Relaxed structures from a DFT study of an adlayer of CuCp on Cu(111)

They can include metastable forms and reference structures, such as a clean host or a free molecule. Learned potentials proposed many of the starting structures, and made any amorphous part.

A slab (C35Cu107H35), relaxed in rev-vdW-DF2 with the first 50 atoms held:
177
Lattice="12.7551 0 0 -6.3776 11.0463 0 0 0 25" pbc="T T F"
Cu 1.275 0.736 6
Cu 3.826 0.736 6
Cu 6.378 0.736 6
Cu 8.929 0.736 6
Cu 11.48 0.736 6
Cu 0 2.946 6
Cu 2.551 2.946 6
Cu 5.102 2.946 6
Cu 7.653 2.946 6
Cu 10.204 2.946 6
Cu -1.276 5.155 6
Cu 1.275 5.155 6
Cu 3.826 5.155 6
Cu 6.378 5.155 6
Cu 8.929 5.155 6
Cu -2.551 7.364 6
Cu 0 7.364 6
Cu 2.551 7.364 6
Cu 5.102 7.364 6
Cu 7.653 7.364 6
Cu -3.827 9.573 6
Cu -1.276 9.573 6
Cu 1.275 9.573 6
Cu 3.826 9.573 6
Cu 6.378 9.573 6
Cu 0 0 8.083
Cu 2.551 0 8.083
Cu 5.102 0 8.083
Cu 7.653 0 8.083
Cu 10.204 0 8.083
Cu -1.276 2.209 8.083
Cu 1.276 2.209 8.083
Cu 3.826 2.209 8.083
Cu 6.378 2.209 8.083
Cu 8.929 2.209 8.083
Cu -2.551 4.418 8.083
Cu 0 4.418 8.083
Cu 2.551 4.418 8.083
Cu 5.102 4.418 8.083
Cu 7.653 4.418 8.083
Cu -3.827 6.628 8.083
Cu -1.276 6.628 8.083
Cu 1.275 6.628 8.083
Cu 3.826 6.628 8.083
Cu 6.378 6.628 8.083
Cu -5.102 8.837 8.083
Cu -2.551 8.837 8.083
Cu 0 8.837 8.083
Cu 2.551 8.837 8.083
Cu 5.102 8.837 8.083
Cu 3.814 3.677 10.149
Cu 8.921 3.682 10.13
Cu 2.542 5.895 10.123
Cu 5.102 5.881 10.14
Cu 1.26 8.107 10.122
Cu 3.836 8.1 10.132
Cu -5.11 10.328 10.138
Cu 2.531 10.317 10.14
Cu 5.097 10.324 10.137
Cu -0.002 1.484 10.172
Cu 2.547 1.476 10.15
Cu 5.08 1.464 10.159
Cu 7.642 1.481 10.154
Cu 10.195 1.479 10.161
Cu -1.292 3.695 10.159
Cu 1.26 3.698 10.167
Cu 6.378 3.691 10.178
Cu -2.562 5.9 10.154
Cu -0.013 5.898 10.155
Cu 7.641 5.885 10.211
Cu -3.854 8.1 10.191
Cu -1.285 8.11 10.178
Cu 6.392 8.11 10.159
Cu -2.568 10.308 10.165
Cu -0.028 10.303 10.166
Cu 2.56 7.393 12.147
Cu 5.099 7.36 12.143
Cu 6.361 0.73 12.198
Cu 8.914 0.712 12.228
Cu 11.467 0.747 12.229
Cu 1.28 0.8 12.244
Cu 5.067 2.925 12.206
Cu 7.638 2.925 12.242
Cu 10.196 2.917 12.217
Cu -0.018 2.982 12.227
Cu 2.524 2.973 12.229
Cu 3.757 5.149 12.171
Cu 8.978 5.148 12.232
Cu -1.256 5.199 12.234
Cu 1.27 5.199 12.248
Cu -2.562 7.381 12.217
Cu 0.011 7.382 12.247
Cu -3.915 9.586 12.228
Cu 1.257 9.563 12.193
Cu 3.803 9.589 12.164
Cu 6.343 9.63 12.193
Cu 3.816 0.743 12.281
Cu 6.289 5.108 12.304
Cu 7.647 7.323 12.309
Cu -1.314 9.595 12.281
H 5.065 7.679 14.002
Cu -2.397 4.282 14.221
Cu 7.867 4.345 14.23
Cu 1.496 6.789 14.191
C 5.811 6.871 14.151
Cu 2.605 1.565 14.332
Cu 9.005 2.135 14.309
Cu -2.896 10.302 14.281
Cu -5.377 10.606 14.303
C 7.128 7.19 14.616
H 7.577 8.182 14.564
H -0.27 8.992 14.572
H 1.483 10.862 14.594
H 11.461 0.679 14.665
H 4.443 5.177 14.675
C 5.442 5.607 14.703
H -2.433 7.393 14.707
H 4.027 9.304 14.837
H -0.096 2.582 14.859
H 2.146 3.959 14.911
H 6.49 2.073 15.028
H 4.695 3.056 15.01
H 0.226 5.246 15.086
C -1.19 9.228 15.096
C -2.328 8.362 15.195
C 5.541 10.905 15.222
C -0.804 3.266 15.322
C 8.08 0.52 15.4
C -0.639 4.678 15.43
C 4.877 9.645 15.43
C 7.543 6.153 15.489
H 3.667 7.205 15.485
C 7.332 1.746 15.637
C 2.514 3.19 15.594
C 6.494 5.177 15.558
H 1.593 8.917 15.599
C 3.918 2.852 15.744
C 2.707 6.99 15.941
C -1.425 10.365 15.926
C 10.749 2.909 16.006
C 1.583 7.9 15.987
H 5.639 0.144 16.081
H 8.426 6.185 16.121
C -3.26 8.973 16.075
C -1.733 5.197 16.186
C 0.129 0.007 16.286
H 10.431 1.901 16.27
H 6.394 4.376 16.287
H -4.216 8.574 16.396
H 0.666 0.916 16.548
C 10.186 4.116 16.538
H -1.857 6.235 16.478
C -2.703 10.21 16.523
C 8.735 0.186 16.621
C 5.417 9.041 16.568
H 2.99 10.366 16.791
C 1.894 2.899 16.867
C 7.575 2.121 16.986
C 4.109 2.359 17.041
C 2.503 6.011 16.952
C 0.718 7.442 17.026
H 5.125 8.079 16.986
H 0.858 3.101 17.122
H 9.285 4.164 17.143
C 6.414 9.897 17.093
H 3.184 5.198 17.192
H -3.173 10.908 17.21
H -0.21 7.926 17.326
H 5.044 1.982 17.45
H 7.165 2.988 17.5
C 8.426 1.167 17.573
C 1.287 6.299 17.605
C 2.863 2.399 17.727
H 7.001 9.71 17.991
H 0.853 5.712 18.413
H 8.806 1.197 18.594
H 2.7 2.087 18.758

A slab (C35Cu107H35), relaxed in rev-vdW-DF2 with the first 50 atoms held:
177
Lattice="12.7551 0 0 -6.3776 11.0463 0 0 0 25" pbc="T T F"
Cu 1.275 0.736 6
Cu 3.826 0.736 6
Cu 6.378 0.736 6
Cu 8.929 0.736 6
Cu 11.48 0.736 6
Cu 0 2.946 6
Cu 2.551 2.946 6
Cu 5.102 2.946 6
Cu 7.653 2.946 6
Cu 10.204 2.946 6
Cu -1.276 5.155 6
Cu 1.275 5.155 6
Cu 3.826 5.155 6
Cu 6.378 5.155 6
Cu 8.929 5.155 6
Cu -2.551 7.364 6
Cu 0 7.364 6
Cu 2.551 7.364 6
Cu 5.102 7.364 6
Cu 7.653 7.364 6
Cu -3.827 9.573 6
Cu -1.276 9.573 6
Cu 1.275 9.573 6
Cu 3.826 9.573 6
Cu 6.378 9.573 6
Cu 0 0 8.083
Cu 2.551 0 8.083
Cu 5.102 0 8.083
Cu 7.653 0 8.083
Cu 10.204 0 8.083
Cu -1.276 2.209 8.083
Cu 1.276 2.209 8.083
Cu 3.826 2.209 8.083
Cu 6.378 2.209 8.083
Cu 8.929 2.209 8.083
Cu -2.551 4.418 8.083
Cu 0 4.418 8.083
Cu 2.551 4.418 8.083
Cu 5.102 4.418 8.083
Cu 7.653 4.418 8.083
Cu -3.827 6.628 8.083
Cu -1.276 6.628 8.083
Cu 1.275 6.628 8.083
Cu 3.826 6.628 8.083
Cu 6.378 6.628 8.083
Cu -5.102 8.837 8.083
Cu -2.551 8.837 8.083
Cu 0 8.837 8.083
Cu 2.551 8.837 8.083
Cu 5.102 8.837 8.083
Cu 3.806 3.679 10.145
Cu 6.371 3.687 10.149
Cu 2.534 5.894 10.134
Cu 5.101 5.888 10.137
Cu 1.259 8.102 10.134
Cu 3.813 8.108 10.124
Cu 6.375 8.107 10.14
Cu -5.112 10.317 10.142
Cu -0.006 1.475 10.153
Cu 2.55 1.474 10.153
Cu 5.084 1.468 10.169
Cu 7.647 1.487 10.155
Cu 10.196 1.484 10.166
Cu -1.302 3.686 10.173
Cu 1.266 3.684 10.158
Cu 8.923 3.69 10.151
Cu -2.57 5.889 10.174
Cu -0.025 5.9 10.172
Cu 7.652 5.887 10.17
Cu -3.829 8.114 10.157
Cu -1.278 8.105 10.169
Cu -2.56 10.31 10.162
Cu -0.006 10.316 10.161
Cu 2.531 10.326 10.157
Cu 5.088 10.312 10.156
Cu 6.377 0.748 12.208
Cu 8.918 0.727 12.234
Cu 11.471 0.731 12.21
Cu 1.265 0.77 12.204
Cu -0.018 2.968 12.205
Cu 2.528 2.962 12.24
Cu 5.069 2.963 12.188
Cu 7.597 2.992 12.212
Cu 1.258 5.172 12.212
Cu 3.804 5.17 12.172
Cu 6.33 5.177 12.237
Cu -2.556 7.378 12.22
Cu 2.561 7.354 12.172
Cu 5.076 7.374 12.156
Cu 7.638 7.373 12.201
Cu -3.866 9.563 12.242
Cu -1.283 9.58 12.246
Cu 1.259 9.559 12.23
Cu 3.784 9.558 12.205
Cu 6.343 9.555 12.209
Cu 3.829 0.719 12.281
Cu 10.177 2.927 12.272
Cu -1.299 5.174 12.252
Cu 8.915 5.176 12.291
Cu 0.009 7.381 12.281
Cu 8.701 2.249 14.226
Cu 1.539 8.066 14.205
Cu -5.172 10.417 14.19
Cu 2.577 1.463 14.295
Cu 10.137 4.287 14.34
Cu 7.572 4.501 14.321
Cu -2.693 10.184 14.323
H 5.843 6.596 14.408
H 4.518 3.121 14.54
H 5.979 0.962 14.571
H 11.398 0.977 14.578
H 2.385 4.735 14.689
H 4.838 9.328 14.732
H -0.268 3.201 14.777
H -0.655 5.871 14.84
H -2.301 7.693 14.946
H -0.291 9.487 14.882
H 1.823 10.468 14.873
C 12.112 0.312 15.066
C 6.896 1.251 15.085
C 3.65 2.939 15.183
C 6.29 6.04 15.237
H 8.422 6.784 15.159
C 5.638 9.935 15.15
C 8.058 0.431 15.257
H 3.737 7.246 15.341
C 2.624 3.942 15.399
C -0.883 3.724 15.511
C -1.108 5.153 15.525
C 7.677 6.156 15.648
C -2.19 8.536 15.63
C -1.13 9.514 15.579
C 0.504 0.721 15.809
C 7.086 2.451 15.834
H 1.289 6.152 15.761
C 2.914 7.72 15.874
H 0.801 1.743 16.038
H 6.329 3.207 16.039
C 6.704 9.464 15.978
C 8.957 1.12 16.119
C 1.596 7.149 16.064
C 5.56 5.505 16.339
H 6.879 8.429 16.257
C 3.711 2.15 16.393
H 4.492 5.297 16.358
C -5.291 10.592 16.387
H 9.915 0.744 16.462
C 8.363 2.36 16.473
H 4.426 1.361 16.599
C 2.099 3.763 16.678
C -1.256 3.224 16.79
C -1.608 5.478 16.823
C 3.051 8.779 16.818
C -1.119 10.19 16.843
C -2.809 8.655 16.902
H 3.937 9.395 16.95
C 7.746 5.685 16.991
H -4.426 10.584 17.043
H -1.204 2.187 17.109
H 8.79 3.109 17.132
H 1.311 4.353 17.142
C 0.972 7.883 17.117
H -0.406 10.957 17.137
H -1.867 6.477 17.16
H -3.663 8.074 17.247
C 2.764 2.66 17.286
C 6.456 5.295 17.398
H -0.021 7.692 17.514
C -1.685 4.302 17.582
H 8.651 5.635 17.591
C 1.871 8.865 17.57
C -2.142 9.66 17.636
H 2.561 2.274 18.284
H 6.196 4.872 18.368
H 1.672 9.587 18.36
H -2.034 4.232 18.612
H -2.396 9.982 18.646

A slab (C35Cu107H35), relaxed in rev-vdW-DF2 with the first 50 atoms held:
177
Lattice="12.7551 0 0 -6.3776 11.0463 0 0 0 25" pbc="T T F"
Cu 1.275 0.736 6
Cu 3.826 0.736 6
Cu 6.378 0.736 6
Cu 8.929 0.736 6
Cu 11.48 0.736 6
Cu 0 2.946 6
Cu 2.551 2.946 6
Cu 5.102 2.946 6
Cu 7.653 2.946 6
Cu 10.204 2.946 6
Cu -1.276 5.155 6
Cu 1.275 5.155 6
Cu 3.826 5.155 6
Cu 6.378 5.155 6
Cu 8.929 5.155 6
Cu -2.551 7.364 6
Cu 0 7.364 6
Cu 2.551 7.364 6
Cu 5.102 7.364 6
Cu 7.653 7.364 6
Cu -3.827 9.573 6
Cu -1.276 9.573 6
Cu 1.275 9.573 6
Cu 3.826 9.573 6
Cu 6.378 9.573 6
Cu 0 0 8.083
Cu 2.551 0 8.083
Cu 5.102 0 8.083
Cu 7.653 0 8.083
Cu 10.204 0 8.083
Cu -1.276 2.209 8.083
Cu 1.276 2.209 8.083
Cu 3.826 2.209 8.083
Cu 6.378 2.209 8.083
Cu 8.929 2.209 8.083
Cu -2.551 4.418 8.083
Cu 0 4.418 8.083
Cu 2.551 4.418 8.083
Cu 5.102 4.418 8.083
Cu 7.653 4.418 8.083
Cu -3.827 6.628 8.083
Cu -1.276 6.628 8.083
Cu 1.275 6.628 8.083
Cu 3.826 6.628 8.083
Cu 6.378 6.628 8.083
Cu -5.102 8.837 8.083
Cu -2.551 8.837 8.083
Cu 0 8.837 8.083
Cu 2.551 8.837 8.083
Cu 5.102 8.837 8.083
Cu 2.55 1.474 10.143
Cu 5.082 1.464 10.144
Cu 7.649 1.475 10.15
Cu -1.29 3.695 10.149
Cu 3.824 3.689 10.144
Cu 8.926 3.685 10.129
Cu 2.545 5.905 10.147
Cu 1.286 8.092 10.147
Cu -5.109 10.322 10.142
Cu -0.02 10.301 10.146
Cu 2.544 10.32 10.137
Cu 5.097 10.317 10.143
Cu 0 1.477 10.162
Cu 10.196 1.485 10.161
Cu 1.268 3.698 10.15
Cu 6.387 3.7 10.169
Cu -2.562 5.9 10.152
Cu -0.009 5.891 10.154
Cu 5.106 5.884 10.162
Cu 7.646 5.889 10.197
Cu -3.856 8.099 10.193
Cu -1.287 8.109 10.161
Cu 3.829 8.087 10.173
Cu 6.382 8.103 10.165
Cu -2.566 10.304 10.158
Cu 6.363 0.728 12.178
Cu 8.93 0.713 12.233
Cu 11.465 0.748 12.222
Cu 1.275 0.797 12.233
Cu 5.094 2.933 12.168
Cu 7.659 2.912 12.216
Cu 10.221 2.94 12.216
Cu -0.003 2.978 12.198
Cu 2.539 2.958 12.197
Cu 8.969 5.147 12.226
Cu -1.253 5.196 12.227
Cu 1.275 5.183 12.238
Cu 3.768 5.154 12.203
Cu -2.561 7.375 12.22
Cu 0.008 7.377 12.193
Cu 5.103 7.364 12.199
Cu -3.9 9.583 12.236
Cu 1.27 9.565 12.159
Cu 3.812 9.58 12.182
Cu 6.347 9.62 12.198
Cu 3.825 0.742 12.257
Cu 6.326 5.124 12.307
Cu 7.644 7.33 12.305
Cu 2.541 7.361 12.303
Cu -1.296 9.585 12.251
H 5.24 7.467 14.077
Cu 7.808 4.285 14.216
Cu -2.471 4.379 14.232
C 6.099 6.764 14.16
Cu 2.611 1.488 14.329
Cu 9.11 2.163 14.296
Cu -2.766 10.278 14.253
Cu -5.254 10.553 14.273
Cu 2.603 5.88 14.427
H 1.49 10.936 14.411
H 4.34 3.085 14.458
H -0.042 9.178 14.516
H 1.647 3.985 14.573
H 7.747 8.223 14.627
H 11.806 0.983 14.725
H -0.138 2.928 14.749
H 4.871 4.96 14.703
C 5.832 5.463 14.749
H 3.013 8.412 14.699
C 7.319 7.234 14.763
H -2.132 7.46 14.763
H 0.007 5.617 15.041
H 6.598 2.151 15.136
C -0.962 9.361 15.066
H 5.077 9.422 15.116
C 8.181 0.536 15.236
C -2.054 8.444 15.221
C 3.586 3.036 15.255
C -0.844 3.55 15.293
C 12.41 0.382 15.405
C 2.424 3.947 15.355
C -0.77 4.969 15.439
C 2.843 7.636 15.455
C 5.813 10.025 15.64
C 7.452 1.724 15.666
C 6.814 5.215 15.746
C 7.747 6.296 15.709
H 0.591 7.728 15.675
C -1.235 10.512 15.859
H 5.8 0.317 15.98
C 10.796 3.083 16.057
C 1.551 7.477 16.107
C -2.999 9.049 16.097
H 10.557 2.044 16.287
C -1.801 5.363 16.344
H 4.913 7.327 16.337
C 8.917 0.062 16.368
H 8.613 6.395 16.352
H 3.167 10.22 16.393
C 0.498 0.87 16.459
H 6.743 4.442 16.509
C 3.837 7.282 16.459
H -3.932 8.626 16.451
C -2.489 10.327 16.485
H 0.819 1.899 16.607
C 3.967 2.728 16.594
C 2.093 4.021 16.731
C 10.226 4.218 16.712
H -1.963 6.375 16.706
H 4.859 2.171 16.878
C 6.471 9.692 16.851
C 7.765 1.927 17.03
H 1.199 4.492 17.13
H -2.978 11.03 17.151
H 6.469 8.712 17.324
C -5.644 10.846 17.344
C 8.658 0.914 17.447
H 9.376 4.181 17.389
C 1.764 7.039 17.403
C 3.054 3.314 17.476
C 3.175 6.918 17.618
H 7.376 2.722 17.666
H 0.988 6.82 18.136
H -5.056 10.902 18.259
H 9.091 0.821 18.442
H 3.648 6.582 18.539
H 3.075 3.232 18.563
